Relaxed structures: amorphous Co50Fe38Nb12

A learned potential made each cell by melting and quenching, and DFT then relaxed it at 0 K.

A cell of the glass, with its volume free (Co50Fe38Nb12), relaxed in r2SCAN:
100
Lattice="10.6959 0 0 0 10.6959 0 0 0 10.6959" pbc="T T T"
Co 4.626 9.298 0.028
Fe 2.284 3.244 0.143
Nb 8.652 4.823 0.171
Fe 2.298 9.599 0.196
Fe 4.895 6.562 0.277
Nb 10.496 2.636 0.723
Fe 6.356 4.598 1.073
Co 8.344 0.967 1.192
Fe 7.272 6.987 1.175
Fe 5.773 2.268 1.298
Co 9.878 6.712 1.298
Co 10.571 0.115 1.438
Fe 1.303 5.363 1.467
Fe 8.967 8.966 1.455
Co 6.811 9.874 1.606
Co 3.036 7.042 1.839
Fe 4.631 0.116 1.89
Fe 2.045 0.998 1.922
Nb 3.921 4.454 1.937
Co 5.255 8.238 2.037
Fe 0.719 8.662 2.019
Fe 8.087 2.997 2.389
Co 10.172 4.32 2.437
Co 2.987 9.262 2.386
Co 1.778 3.306 2.641
Co 8.072 5.391 2.751
Co 3.941 2.097 3.04
Co 5.57 6.102 2.963
Nb 8.484 0.066 3.53
Fe 10.395 2.135 3.469
Fe 6.158 1.423 3.561
Co 5.966 3.76 3.553
Nb 10.676 6.589 3.594
Nb 7.637 7.751 3.63
Co 2.724 6.017 4.016
Fe 5.986 9.718 4.002
Fe 4.323 7.909 4.135
Nb 0.858 10.497 4.07
Fe 3.658 10.541 4.131
Co 9.755 8.746 4.247
Co 1.883 8.279 4.332
Co 1.975 1.851 4.567
Co 3.566 3.754 4.655
Co 1.083 4.308 4.664
Co 9.42 4.523 4.65
Co 8.199 2.411 4.823
Co 7.193 5.312 4.892
Fe 4.83 5.568 5.36
Co 9.623 0.344 5.723
Fe 6.724 0.693 5.775
Co 0.809 6.648 5.894
Fe 6.184 7.689 5.899
Nb 4.152 1.54 5.989
Fe 10.373 2.642 5.971
Co 6.265 3.21 5.952
Fe 8.912 6.691 6.02
Fe 8.002 9.313 5.956
Co 5.071 9.781 6.223
Co 2.545 10.124 6.191
Fe 0.311 8.914 6.255
Co 2.655 5.26 6.368
Nb 3.295 7.788 6.529
Fe 2.046 3.037 6.595
Co 8.394 4.094 6.68
Fe 0.154 4.808 7.242
Fe 6.518 5.743 7.191
Co 4.487 3.827 7.269
Nb 0.864 0.688 7.423
Nb 8.228 1.487 7.566
Co 7.766 7.83 7.926
Co 9.404 9.649 7.964
Fe 10.319 7.394 8.111
Fe 6.625 10.044 8.081
Co 5.556 1.7 8.242
Fe 1.789 6.522 8.276
Co 5.34 8.006 8.296
Co 8.771 5.652 8.378
Co 4.343 5.888 8.359
Co 1.477 9.023 8.397
Nb 3.738 10.277 8.431
Fe 6.801 3.845 8.535
Co 3.167 2.082 8.553
Co 2.501 4.327 8.573
Co 0.842 2.803 8.821
Fe 9.362 3.391 8.833
Co 9.86 1.096 9.526
Co 3.294 7.812 9.53
Co 6.712 6.139 9.573
Co 0.348 5.13 9.785
Fe 4.741 3.787 9.981
Fe 8.921 7.538 10.031
Co 8.232 10.219 9.993
Co 1.505 0.863 10.071
Fe 10.596 9.509 10.103
Co 6.726 8.507 10.207
Co 6.09 0.488 10.27
Fe 7.554 2.41 10.283
Co 2.862 5.598 10.405
Fe 1.054 7.358 10.546
Fe 3.844 1.304 10.642

A cell of the glass, with its volume free (Co50Fe38Nb12), relaxed in r2SCAN:
100
Lattice="10.6838 0 0 0 10.6838 0 0 0 10.6838" pbc="T T T"
Nb 2.09 6.388 0.206
Fe 5.062 6.539 0.188
Fe 1.027 8.784 0.185
Co 3.768 8.591 0.315
Nb 6.303 9.126 0.328
Fe 9.119 9.871 0.429
Fe 10.456 3.874 0.615
Co 7.748 7.126 0.635
Co 9.78 1.511 0.69
Fe 2.705 10.598 0.802
Fe 1.982 2.23 0.938
Co 10.203 6.165 1.083
Fe 3.932 4.189 1.319
Fe 6.371 2.987 1.412
Co 8.181 4.783 1.365
Co 6.899 0.652 1.67
Co 1.592 4.608 1.944
Fe 0.549 10.618 1.934
Fe 5.995 5.369 2.096
Co 10.002 8.434 2.084
Fe 4.517 1.589 2.163
Co 8.64 2.76 2.239
Co 3.568 6.738 2.163
Co 2.221 8.608 2.243
Co 4.609 9.943 2.243
Co 5.702 7.685 2.368
Co 7.617 9.088 2.464
Co 0.409 2.411 2.725
Co 0.912 6.698 2.826
Co 9.946 4.666 3.042
Nb 9.024 0.386 3.08
Co 2.829 2.846 3.134
Nb 8.237 6.699 3.116
Co 2.452 0.222 3.181
Co 5.173 3.506 3.648
Co 6.915 2.012 3.805
Fe 3.489 5.203 3.757
Fe 7.501 4.289 3.94
Co 0.694 9.066 3.951
Fe 6.256 10.411 3.988
Co 5.59 6.046 4.317
Nb 4.047 8.528 4.287
Co 4.206 0.932 4.514
Co 9.504 2.694 4.538
Nb 1.194 4.599 4.61
Co 6.488 8.189 4.658
Co 10.252 6.748 4.827
Co 2.007 7.238 4.822
Nb 8.878 8.83 4.913
Nb 1.501 1.807 5.02
Fe 10.528 0.145 5.18
Fe 8.018 0.774 5.459
Fe 3.601 3.275 5.455
Co 7.731 6.126 5.602
Fe 2.312 10.035 5.712
Fe 5.67 1.951 6.043
Fe 9.61 4.709 6.022
Co 7.682 3.264 6.146
Co 5.622 4.46 6.135
Co 3.394 5.574 6.142
Fe 4.917 10.071 6.389
Co 0.554 8.644 6.473
Co 9.79 1.976 6.744
Fe 0.992 6.186 6.74
Nb 5.546 7.105 6.718
Co 3.022 7.924 6.841
Co 7.163 9.058 6.827
Co 3.187 1.281 6.854
Fe 9.297 10.173 7.068
Nb 1.379 3.535 7.284
Nb 9.216 7.222 7.513
Co 0.874 0.646 7.554
Fe 7.41 1.053 7.703
Co 3.929 3.333 7.839
Co 7.402 5.224 7.761
Fe 9.148 3.672 8.229
Fe 4.988 1.117 8.333
Co 6.413 3.133 8.322
Co 2.741 5.676 8.382
Fe 5.049 5.206 8.578
Nb 2.789 9.899 8.602
Fe 1.34 7.573 8.668
Co 5.57 9.532 8.653
Fe 10.607 9.413 8.789
Fe 4.117 7.567 8.932
Fe 0.266 5.339 9.036
Fe 8.051 9.36 8.983
Co 9.363 0.855 9.053
Fe 6.822 7.146 9.086
Co 2.65 1.719 9.239
Fe 0.335 2.579 9.349
Co 8.743 5.425 9.815
Co 2.402 3.989 9.974
Co 9.81 7.588 10.039
Fe 7.04 0.871 10.053
Fe 0.798 0.409 10.168
Co 4.765 2.896 10.171
Fe 8.169 2.979 10.258
Co 6.507 4.814 10.334
Fe 4.739 0.548 10.608

A cell of the glass, with its volume free (Co50Fe38Nb12), relaxed in r2SCAN:
100
Lattice="10.7003 0 0 0 10.7003 0 0 0 10.7003" pbc="T T T"
Co 2.254 9.086 0.228
Fe 9.707 3.439 0.299
Fe 5.861 3.264 0.43
Co 5.755 0.901 0.592
Nb 5.499 8.742 0.591
Co 7.57 4.705 0.698
Co 7.615 7.181 0.809
Fe 1.513 0.705 0.869
Fe 3.402 2.172 0.896
Nb 8.043 10.009 0.923
Fe 9.686 5.718 1.133
Co 0.988 7.128 1.258
Co 10.67 9.627 1.319
Fe 3.54 7.052 1.44
Co 9.775 1.369 1.557
Nb 3.701 4.501 1.864
Fe 7.567 2.04 1.972
Co 3.763 0.014 2.06
Co 5.808 6.502 2.234
Nb 0.8 3.227 2.288
Fe 9.471 7.899 2.313
Co 5.158 2.185 2.502
Fe 2.193 9.025 2.51
Co 8.984 3.859 2.672
Fe 6.171 10.648 2.68
Fe 6.458 4.27 2.814
Co 8.113 6.088 2.919
Fe 7.231 8.46 2.903
Fe 0.68 0.449 3.057
Co 0.054 5.792 3.248
Co 2.857 2.031 3.301
Co 2.278 6.512 3.315
Fe 8.846 10.354 3.377
Nb 4.593 8.589 3.574
Fe 9.38 1.958 4.016
Nb 0.387 8.459 4.099
Co 6.872 1.713 4.243
Fe 2.191 4.321 4.247
Fe 4.541 5.973 4.172
Fe 4.608 0.724 4.355
Fe 2.307 10.448 4.626
Nb 4.839 3.43 4.722
Fe 6.809 7.09 4.74
Co 1.009 2.082 4.781
Fe 10.148 4.099 4.762
Co 7.628 4.804 4.919
Co 6.463 9.835 4.871
Fe 9.361 6.549 5.015
Co 10.537 0.034 5.209
Fe 2.749 7.772 5.167
Co 8.814 8.796 5.299
Co 1.016 6.149 5.634
Fe 8.227 0.542 5.711
Co 3.224 1.966 5.921
Co 3.309 5.338 6.176
Fe 5.071 7.594 6.261
Co 1.177 3.718 6.358
Nb 3.923 9.917 6.409
Nb 7.411 3.127 6.545
Fe 5.762 5.337 6.475
Fe 5.85 1.069 6.574
Co 9.831 2.188 6.657
Fe 1.091 8.932 6.678
Fe 7.688 6.652 7.052
Nb 1.312 0.931 7.218
Nb 9.631 4.987 7.202
Nb 7.187 9.217 7.182
Co 4.809 3.334 7.326
Co 9.809 10.204 7.292
Fe 3.034 7.474 7.549
Fe 9.862 7.671 7.839
Co 2.621 3.335 8.013
Fe 1.473 5.511 7.961
Fe 8.126 1.088 8.052
Co 4.047 1.189 8.185
Co 4.014 5.443 8.453
Co 4.997 9.14 8.504
Co 0.309 3.254 8.65
Co 5.769 6.954 8.57
Co 2.622 9.67 8.568
Co 6.386 4.6 8.836
Co 6.094 2.214 8.955
Fe 8.538 3.428 8.953
Co 1.272 7.563 9.228
Co 0.479 9.806 9.299
Co 8.903 9.987 9.348
Co 6.466 10.616 9.359
Co 2.116 1.498 9.49
Fe 8.311 5.999 9.458
Co 7.457 8.219 9.473
Fe 10.311 1.305 9.79
Co 4.039 3.498 9.791
Co 0.041 5.502 9.808
Co 3.717 7.641 9.795
Co 2.536 5.676 10.34
Fe 3.884 10.665 10.282
Co 7.98 1.612 10.38
Fe 9.838 7.901 10.448
Co 1.582 3.555 10.598
Co 5.26 5.761 10.685

A cell of the glass, with its volume free (Co50Fe38Nb12), relaxed in r2SCAN:
100
Lattice="10.6905 0 0 0 10.6905 0 0 0 10.6905" pbc="T T T"
Fe 5.1 6.228 0.135
Co 8.141 9.829 0.11
Co 9.985 3.666 0.211
Fe 9.182 1.105 0.719
Fe 0.711 7.257 0.717
Co 10.415 9.275 0.758
Co 1.108 0.532 0.917
Co 6.583 1.177 0.889
Co 1.307 4.949 1.013
Nb 3.702 10.629 1.033
Co 5.928 4.207 1.093
Co 4.489 2.385 1.249
Co 2.088 2.654 1.263
Nb 5.989 8.81 1.251
Fe 7.336 6.433 1.51
Nb 3.157 7.366 1.511
Co 9.595 5.715 1.623
Fe 8.099 3.491 1.704
Co 3.534 4.719 2.017
Co 8.51 8.393 2.072
Co 1.708 9.325 2.302
Nb 10.507 2.703 2.445
Fe 10.121 10.573 2.623
Fe 7.718 10.689 2.64
Co 5.335 6.257 2.657
Co 5.355 0.296 2.967
Co 6.251 2.519 3.028
Co 1.224 6.092 3.022
Co 10.525 7.904 2.98
Fe 3.526 2.081 3.255
Co 4.317 8.563 3.276
Co 7.277 4.857 3.366
Co 1.901 3.848 3.456
Co 1.345 1.258 3.611
Fe 6.567 8.08 3.657
Co 10.055 4.946 3.852
Co 8.503 6.785 3.921
Co 4.768 4.064 3.99
Co 8.541 2.883 4.067
Co 3.539 6.107 4.129
Co 2.084 7.844 4.326
Nb 3.12 10.329 4.286
Co 8.681 9.316 4.431
Fe 0.487 9.624 4.513
Fe 7.114 1.071 4.711
Fe 9.688 0.833 4.833
Fe 6.067 6.012 4.992
Co 4.838 1.632 5.188
Fe 5.821 9.853 5.178
Co 1.639 5.256 5.348
Co 6.663 3.542 5.389
Fe 2.872 3.094 5.517
Nb 0.081 3.15 5.521
Nb 10.496 7.104 5.578
Fe 4.363 8.004 5.731
Fe 8.595 5.016 5.816
Fe 1.411 0.763 6.009
Co 4.246 5.313 6.245
Nb 7.448 7.811 6.285
Fe 1.777 9.042 6.379
Fe 8.31 2.229 6.456
Co 7.901 10.467 6.586
Fe 10.024 9.403 6.713
Fe 3.818 10.385 6.679
Co 5.017 3.332 6.924
Fe 2.469 6.755 6.862
Fe 5.943 1.006 7.219
Fe 10.147 1.021 7.408
Fe 6.786 5.475 7.368
Fe 0.613 5.36 7.55
Fe 3.432 1.793 7.571
Co 1.273 2.591 7.71
Fe 5.671 9.191 7.688
Co 7.031 3.237 8.049
Fe 2.929 4.379 7.954
Fe 9.002 6.627 7.955
Co 4.828 6.935 7.967
Co 3.091 8.589 8.171
Co 1.611 0.012 8.305
Nb 9.543 3.643 8.267
Co 8.41 9.053 8.469
Nb 0.503 7.962 8.606
Fe 8.084 0.917 8.803
Co 5.143 4.791 8.953
Co 3.93 10.602 9.056
Fe 6.737 7.541 9.326
Co 10.233 10.249 9.43
Nb 5.284 2.252 9.57
Co 1.303 3.941 9.616
Fe 2.519 6.317 9.609
Fe 6.133 10.311 9.727
Fe 0.222 1.774 9.792
Co 10.448 5.741 9.812
Co 2.683 1.863 9.855
Nb 7.698 5.148 9.977
Fe 4.4 8.44 10.027
Co 7.866 2.69 10.257
Co 2.003 9.193 10.354
Co 3.511 4.168 10.491
Fe 9.008 7.558 10.465
